Relaxed structures: Li(110) on C-ended Ti3AlC(001) (antiperovskite structure)

The metal film is strained to fit the substrate, and the learned potential PET-MAD placed it. DFT then relaxed the substrate's upper half and the film's two nearest planes, with the rest of the film rigid.

The strained film alone (40 Li atoms), relaxed in r2SCAN+rVV10:
40
Lattice="4.1604 4.1604 0 -8.3208 12.4811 0 0 0 26.8002" pbc="T T F"
Li -2.778 9.658 13.897
Li -5.451 11.155 13.929
Li 2.101 6.188 13.951
Li 2.416 2.476 14.124
Li -2.621 5.811 14.111
Li -4.954 7.661 14.117
Li -0.437 7.796 14.115
Li -7.925 12.817 14.101
Li -3.41 13.26 14.126
Li -0.072 4.196 14.232
Li -3.013 8.011 16.334
Li -2.886 11.209 16.333
Li -5.428 12.793 16.345
Li 0.441 2.034 16.398
Li -2.099 3.672 16.353
Li 1.943 4.578 16.364
Li -0.618 6.221 16.432
Li -5.578 9.584 16.38
Li -0.345 9.623 16.386
Li -3.94 15.315 16.408
Li 2.412 2.504 18.823
Li -0.085 4.168 18.823
Li 3.244 5.417 18.823
Li -2.581 5.833 18.823
Li 0.747 7.081 18.823
Li -1.749 8.745 18.823
Li -4.245 10.409 18.823
Li -0.917 11.657 18.823
Li -6.741 12.073 18.823
Li -3.413 13.321 18.823
Li 0.747 1.88 21.279
Li -1.749 3.544 21.279
Li 1.58 4.792 21.279
Li -0.917 6.457 21.279
Li -3.413 8.121 21.279
Li -0.085 9.369 21.279
Li -5.909 9.785 21.279
Li -2.581 11.033 21.279
Li -5.077 12.697 21.279
Li -4.245 15.61 21.279

The substrate's slab alone (10 Al, 10 C and 30 Ti atoms), relaxed in r2SCAN+rVV10:
50
Lattice="4.1604 4.1604 0 -8.3208 12.4811 0 0 0 26.8002" pbc="T T F"
Ti 2.08 2.08 5.5
Ti -2.081 6.241 5.5
Ti 2.08 6.24 5.5
Ti -6.241 10.401 5.5
Ti -2.081 10.401 5.5
Al 0 0 5.611
Al 0 4.16 5.611
Al -4.16 8.321 5.611
Al 0 8.321 5.611
Al -4.16 12.481 5.611
Ti 0 2.08 7.549
C 2.08 2.08 7.549
Ti -2.08 4.16 7.549
Ti 2.08 4.16 7.549
Ti -4.16 6.24 7.549
C -2.08 6.241 7.549
Ti 0 6.24 7.549
C 2.08 6.24 7.549
Ti -2.08 8.321 7.549
C -6.241 10.401 7.549
Ti -4.16 10.401 7.549
C -2.08 10.401 7.549
Ti -6.241 12.481 7.549
Ti -2.08 12.481 7.549
Ti -4.16 14.561 7.549
Ti 2.08 2.08 9.615
Al 0 4.16 9.636
Al 4.16 4.16 9.636
Ti -2.081 6.24 9.615
Ti 2.08 6.24 9.615
Al -4.161 8.32 9.636
Al -0.001 8.32 9.636
Ti -6.241 10.401 9.615
Ti -2.081 10.401 9.615
Al -4.161 12.481 9.636
Ti -0.001 2.08 11.552
Ti -2.081 4.16 11.551
Ti 2.08 4.16 11.551
Ti -0.001 6.24 11.552
Ti -2.081 8.32 11.551
Ti -4.161 10.401 11.552
Ti -0.001 10.401 11.552
Ti -6.241 12.481 11.551
Ti -2.081 12.481 11.551
Ti -4.161 14.561 11.552
C 2.079 2.08 11.861
C -2.081 6.24 11.861
C 2.079 6.24 11.861
C -6.241 10.401 11.861
C -2.081 10.401 11.861

The strained film alone (40 Li atoms), relaxed in r2SCAN+rVV10:
40
Lattice="4.1604 4.1604 0 -8.3208 12.4811 0 0 0 26.8002" pbc="T T F"
Li 2.43 2.443 14.232
Li -0.067 4.108 14.232
Li 3.262 5.356 14.232
Li -2.563 5.772 14.232
Li 0.766 7.02 14.232
Li -1.731 8.684 14.232
Li -4.227 10.348 14.232
Li -0.899 11.596 14.232
Li -6.723 12.012 14.232
Li -3.395 13.26 14.232
Li 0.769 1.814 16.596
Li -1.728 3.478 16.596
Li 1.601 4.727 16.596
Li -0.896 6.391 16.596
Li -3.392 8.055 16.596
Li -0.064 9.303 16.596
Li -5.888 9.719 16.596
Li -2.56 10.967 16.596
Li -5.056 12.631 16.596
Li -4.224 15.544 16.596
Li 2.432 2.442 19.032
Li -0.064 4.106 19.032
Li 3.264 5.354 19.032
Li -2.56 5.77 19.032
Li 0.768 7.018 19.032
Li -1.728 8.682 19.032
Li -4.224 10.347 19.032
Li -0.896 11.595 19.032
Li -6.721 12.011 19.032
Li -3.392 13.259 19.032
Li 0.768 1.818 21.489
Li -1.728 3.482 21.489
Li 1.6 4.73 21.489
Li -0.896 6.394 21.489
Li -3.392 8.058 21.489
Li -0.064 9.306 21.489
Li -5.888 9.723 21.489
Li -2.56 10.971 21.489
Li -5.056 12.635 21.489
Li -4.224 15.547 21.489
